Relaxed structures from a DFT study of IrF adsorbed on Si-terminated IrSi(011) (axes b < a < c)

They can include metastable forms and reference structures, such as a clean host or a free molecule. Learned potentials proposed many of the starting structures, and made any amorphous part.

A slab (FIr49Si48), relaxed in rev-vdW-DF2 with the first 48 atoms held:
98
Lattice="13.176 0 0 -5.5698 11.9409 0 0 0 25" pbc="T T F"
Si 6.923 2.416 6
Si -0.296 2.818 6
Si 2.237 5.401 6
Si 8.194 5.803 6
Si -2.449 8.386 6
Si 3.507 8.788 6
Si 6.04 11.371 6
Si -1.179 11.774 6
Ir 0.398 0.6 6.788
Ir 4.62 2.107 6.788
Ir 8.888 3.585 6.788
Ir -0.066 5.092 6.788
Ir 4.201 6.571 6.788
Ir 8.423 8.078 6.788
Ir -0.485 9.556 6.788
Ir 3.737 11.063 6.788
Ir 6.696 0.194 7.05
Ir 10.963 1.672 7.05
Ir 2.009 3.179 7.05
Ir 6.277 4.657 7.05
Ir -2.677 6.164 7.05
Ir 1.59 7.643 7.05
Ir 5.812 9.15 7.05
Ir -3.096 10.628 7.05
Si 2.703 0.961 7.837
Si 8.66 1.364 7.837
Si 11.193 3.947 7.837
Si 3.973 4.349 7.837
Si 6.506 6.932 7.837
Si -0.713 7.334 7.837
Si 1.82 9.917 7.837
Si 7.777 10.319 7.837
Si 12.434 0.724 8.916
Si 5.215 1.126 8.916
Si 7.747 3.709 8.916
Si 0.528 4.111 8.916
Si 3.061 6.694 8.916
Si 9.018 7.096 8.916
Si -1.625 9.68 8.916
Si 4.331 10.082 8.916
Ir 10.131 0.415 9.704
Ir 1.222 1.894 9.704
Ir 5.444 3.401 9.704
Ir 9.712 4.879 9.704
Ir 0.758 6.386 9.704
Ir 5.025 7.864 9.704
Ir -3.929 9.371 9.704
Ir 0.339 10.849 9.704
Ir 7.527 1.513 9.914
Ir -1.378 2.975 9.923
Ir 2.838 4.491 9.911
Ir 7.114 5.96 9.912
Ir -1.842 7.48 9.919
Ir 2.422 8.94 9.908
Ir 6.642 10.464 9.908
Ir -2.261 11.929 9.913
Si 3.513 2.274 10.733
Si 4.823 5.633 10.746
Si 7.322 8.242 10.731
Si 2.653 11.22 10.7
Si -4.558 11.61 10.748
Si 9.527 2.636 10.759
Si -1.176 5.261 10.753
Si 0.131 8.619 10.767
Si 6.151 2.51 11.846
Si 0.103 2.153 11.889
Si 8.614 5.146 11.884
Si 1.461 5.486 11.886
Si 3.903 8.105 11.867
Si -3.217 8.478 11.889
Si -0.763 11.075 11.888
Si 5.24 11.49 11.893
Ir 6.856 0.278 12.465
Ir 5.953 9.255 12.545
Ir 2.173 3.272 12.588
Ir 6.31 4.84 12.602
Ir -2.514 6.271 12.616
Ir 1.605 7.828 12.592
Ir -3.073 10.817 12.595
Ir 10.983 1.854 12.659
Ir 4.215 1.349 12.78
Ir 8.377 2.878 12.79
Ir -0.48 4.345 12.813
Ir 3.7 5.871 12.809
Ir 8.002 7.335 12.801
Ir -0.983 8.874 12.848
Ir 3.303 10.315 12.779
Ir 7.49 11.847 12.813
Si 1.874 1.064 13.412
Si 4.431 3.627 13.41
Si 10.35 4.05 13.429
Si -0.258 6.619 13.439
Si 5.672 7.043 13.407
Si 8.213 9.611 13.407
Si 9.12 0.65 13.563
Si 1.011 9.983 13.553
Ir 2.018 11.52 14.96
F 1.629 11.916 16.762

A slab (FIr49Si48), relaxed in rev-vdW-DF2 with the first 48 atoms held:
98
Lattice="13.176 0 0 -5.5698 11.9409 0 0 0 25" pbc="T T F"
Si 6.923 2.416 6
Si -0.296 2.818 6
Si 2.237 5.401 6
Si 8.194 5.803 6
Si -2.449 8.386 6
Si 3.507 8.788 6
Si 6.04 11.371 6
Si -1.179 11.774 6
Ir 0.398 0.6 6.788
Ir 4.62 2.107 6.788
Ir 8.888 3.585 6.788
Ir -0.066 5.092 6.788
Ir 4.201 6.571 6.788
Ir 8.423 8.078 6.788
Ir -0.485 9.556 6.788
Ir 3.737 11.063 6.788
Ir 6.696 0.194 7.05
Ir 10.963 1.672 7.05
Ir 2.009 3.179 7.05
Ir 6.277 4.657 7.05
Ir -2.677 6.164 7.05
Ir 1.59 7.643 7.05
Ir 5.812 9.15 7.05
Ir -3.096 10.628 7.05
Si 2.703 0.961 7.837
Si 8.66 1.364 7.837
Si 11.193 3.947 7.837
Si 3.973 4.349 7.837
Si 6.506 6.932 7.837
Si -0.713 7.334 7.837
Si 1.82 9.917 7.837
Si 7.777 10.319 7.837
Si 12.434 0.724 8.916
Si 5.215 1.126 8.916
Si 7.747 3.709 8.916
Si 0.528 4.111 8.916
Si 3.061 6.694 8.916
Si 9.018 7.096 8.916
Si -1.625 9.68 8.916
Si 4.331 10.082 8.916
Ir 10.131 0.415 9.704
Ir 1.222 1.894 9.704
Ir 5.444 3.401 9.704
Ir 9.712 4.879 9.704
Ir 0.758 6.386 9.704
Ir 5.025 7.864 9.704
Ir -3.929 9.371 9.704
Ir 0.339 10.849 9.704
Ir 7.524 1.505 9.911
Ir -1.376 2.974 9.912
Ir 2.844 4.493 9.919
Ir 7.109 5.954 9.908
Ir -1.849 7.478 9.907
Ir 2.425 8.943 9.913
Ir 6.644 10.468 9.914
Ir -2.261 11.93 9.923
Si 9.509 2.647 10.744
Si -1.168 5.256 10.729
Si 7.338 8.236 10.698
Si 0.128 8.624 10.745
Si 2.629 11.229 10.73
Si 3.51 2.275 10.751
Si 4.817 5.633 10.765
Si -4.532 11.591 10.757
Si 5.264 11.46 11.845
Si 0.12 2.155 11.884
Si 6.143 2.494 11.885
Si 8.586 5.114 11.867
Si 1.465 5.487 11.888
Si 3.92 8.084 11.887
Si -3.253 8.498 11.892
Si -0.784 11.102 11.889
Ir -2.54 6.264 12.542
Ir 5.968 9.228 12.464
Ir 6.855 0.28 12.584
Ir 10.993 1.849 12.6
Ir 2.169 3.279 12.612
Ir 6.287 4.835 12.588
Ir 1.61 7.826 12.591
Ir -3.08 10.803 12.657
Ir 4.202 1.353 12.81
Ir 8.383 2.879 12.806
Ir -0.491 4.343 12.798
Ir 3.7 5.881 12.844
Ir 7.984 7.322 12.773
Ir -1.002 8.855 12.81
Ir 3.328 10.299 12.776
Ir 7.49 11.826 12.787
Si 9.114 0.635 13.408
Si 1.857 1.058 13.428
Si 4.425 3.626 13.438
Si 10.355 4.052 13.405
Si -0.281 6.619 13.406
Si 0.987 10.013 13.41
Si 5.693 6.989 13.551
Si 8.232 9.598 13.56
Ir 6.699 8.525 14.959
F 6.302 8.914 16.762

A slab (FIr49Si48), relaxed in rev-vdW-DF2 with the first 48 atoms held:
98
Lattice="13.176 0 0 -5.5698 11.9409 0 0 0 25" pbc="T T F"
Si 6.923 2.416 6
Si -0.296 2.818 6
Si 2.237 5.401 6
Si 8.194 5.803 6
Si -2.449 8.386 6
Si 3.507 8.788 6
Si 6.04 11.371 6
Si -1.179 11.774 6
Ir 0.398 0.6 6.788
Ir 4.62 2.107 6.788
Ir 8.888 3.585 6.788
Ir -0.066 5.092 6.788
Ir 4.201 6.571 6.788
Ir 8.423 8.078 6.788
Ir -0.485 9.556 6.788
Ir 3.737 11.063 6.788
Ir 6.696 0.194 7.05
Ir 10.963 1.672 7.05
Ir 2.009 3.179 7.05
Ir 6.277 4.657 7.05
Ir -2.677 6.164 7.05
Ir 1.59 7.643 7.05
Ir 5.812 9.15 7.05
Ir -3.096 10.628 7.05
Si 2.703 0.961 7.837
Si 8.66 1.364 7.837
Si 11.193 3.947 7.837
Si 3.973 4.349 7.837
Si 6.506 6.932 7.837
Si -0.713 7.334 7.837
Si 1.82 9.917 7.837
Si 7.777 10.319 7.837
Si 12.434 0.724 8.916
Si 5.215 1.126 8.916
Si 7.747 3.709 8.916
Si 0.528 4.111 8.916
Si 3.061 6.694 8.916
Si 9.018 7.096 8.916
Si -1.625 9.68 8.916
Si 4.331 10.082 8.916
Ir 10.131 0.415 9.704
Ir 1.222 1.894 9.704
Ir 5.444 3.401 9.704
Ir 9.712 4.879 9.704
Ir 0.758 6.386 9.704
Ir 5.025 7.864 9.704
Ir -3.929 9.371 9.704
Ir 0.339 10.849 9.704
Ir 3.316 0 9.919
Ir 7.527 1.502 9.915
Ir -1.373 2.985 9.917
Ir 2.871 4.522 9.948
Ir 7.121 5.982 9.931
Ir -1.844 7.476 9.912
Ir 2.424 8.947 9.918
Ir 6.646 10.457 9.944
Si -4.537 11.61 10.747
Si 3.519 2.279 10.757
Si 9.506 2.657 10.751
Si -1.179 5.262 10.754
Si 4.859 5.649 10.789
Si 7.284 8.265 10.8
Si 0.116 8.637 10.759
Si 2.633 11.226 10.781
Si 3.921 8.171 11.772
Si 0.136 2.173 11.889
Si 6.155 2.53 11.886
Si 8.616 5.153 11.869
Si 1.436 5.498 11.858
Si -3.19 8.519 11.877
Si -0.745 11.138 11.89
Si 5.267 11.487 11.885
Ir 6.884 0.325 12.614
Ir 11.002 1.885 12.595
Ir 2.184 3.309 12.615
Ir 6.296 4.882 12.64
Ir -2.506 6.3 12.598
Ir 1.619 7.832 12.612
Ir -3.053 10.841 12.614
Ir 5.924 9.305 12.725
Ir 4.225 1.383 12.823
Ir 8.39 2.918 12.816
Ir -0.471 4.364 12.823
Ir 3.615 5.889 12.8
Ir 8.041 7.351 12.829
Ir -0.965 8.896 12.849
Ir 7.505 11.853 12.793
Ir 3.338 10.363 12.936
Si 1.871 1.093 13.41
Si 4.422 3.672 13.434
Si 10.364 4.085 13.425
Si -0.268 6.644 13.447
Si 8.235 9.631 13.42
Si 9.132 0.704 13.461
Si 0.989 10.069 13.46
Si 5.994 6.867 13.861
Ir 4.096 8.019 14.207
F 3.248 8.223 15.926

A slab (FIr49Si48), relaxed in rev-vdW-DF2 with the first 48 atoms held:
98
Lattice="13.176 0 0 -5.5698 11.9409 0 0 0 25" pbc="T T F"
Si 6.923 2.416 6
Si -0.296 2.818 6
Si 2.237 5.401 6
Si 8.194 5.803 6
Si -2.449 8.386 6
Si 3.507 8.788 6
Si 6.04 11.371 6
Si -1.179 11.774 6
Ir 0.398 0.6 6.788
Ir 4.62 2.107 6.788
Ir 8.888 3.585 6.788
Ir -0.066 5.092 6.788
Ir 4.201 6.571 6.788
Ir 8.423 8.078 6.788
Ir -0.485 9.556 6.788
Ir 3.737 11.063 6.788
Ir 6.696 0.194 7.05
Ir 10.963 1.672 7.05
Ir 2.009 3.179 7.05
Ir 6.277 4.657 7.05
Ir -2.677 6.164 7.05
Ir 1.59 7.643 7.05
Ir 5.812 9.15 7.05
Ir -3.096 10.628 7.05
Si 2.703 0.961 7.837
Si 8.66 1.364 7.837
Si 11.193 3.947 7.837
Si 3.973 4.349 7.837
Si 6.506 6.932 7.837
Si -0.713 7.334 7.837
Si 1.82 9.917 7.837
Si 7.777 10.319 7.837
Si 12.434 0.724 8.916
Si 5.215 1.126 8.916
Si 7.747 3.709 8.916
Si 0.528 4.111 8.916
Si 3.061 6.694 8.916
Si 9.018 7.096 8.916
Si -1.625 9.68 8.916
Si 4.331 10.082 8.916
Ir 10.131 0.415 9.704
Ir 1.222 1.894 9.704
Ir 5.444 3.401 9.704
Ir 9.712 4.879 9.704
Ir 0.758 6.386 9.704
Ir 5.025 7.864 9.704
Ir -3.929 9.371 9.704
Ir 0.339 10.849 9.704
Ir 3.318 0.012 9.931
Ir 7.529 1.506 9.912
Ir -1.379 2.977 9.919
Ir 2.843 4.487 9.944
Ir 7.119 5.971 9.92
Ir -1.846 7.473 9.915
Ir 2.43 8.955 9.917
Ir 6.675 10.493 9.948
Si 4.836 5.639 10.748
Si 3.481 2.295 10.801
Si 9.49 2.667 10.76
Si -1.17 5.256 10.782
Si 7.322 8.25 10.758
Si 0.134 8.627 10.751
Si 2.625 11.233 10.754
Si -4.514 11.62 10.789
Si 0.119 2.204 11.772
Si 6.185 2.551 11.877
Si 8.629 5.17 11.89
Si 1.466 5.519 11.885
Si 3.941 8.145 11.89
Si -3.216 8.502 11.886
Si -0.755 11.125 11.869
Si 5.241 11.471 11.859
Ir 6.869 0.332 12.599
Ir 10.994 1.864 12.615
Ir 6.322 4.872 12.615
Ir -2.488 6.297 12.616
Ir 1.631 7.858 12.596
Ir 5.989 9.281 12.617
Ir -3.075 10.853 12.639
Ir 2.122 3.338 12.726
Ir 4.239 1.382 12.829
Ir 3.703 5.885 12.795
Ir 8.029 7.355 12.824
Ir -0.982 8.89 12.817
Ir 3.334 10.336 12.823
Ir 7.421 11.862 12.801
Ir 8.409 2.928 12.851
Ir -0.464 4.395 12.936
Si 9.107 0.676 13.447
Si 4.433 3.662 13.42
Si 5.676 7.066 13.411
Si 8.226 9.645 13.434
Si 0.993 10.057 13.425
Si 10.363 4.101 13.461
Si -0.239 6.677 13.462
Si 2.193 0.896 13.862
Ir 0.297 2.05 14.208
F -0.54 2.264 15.93
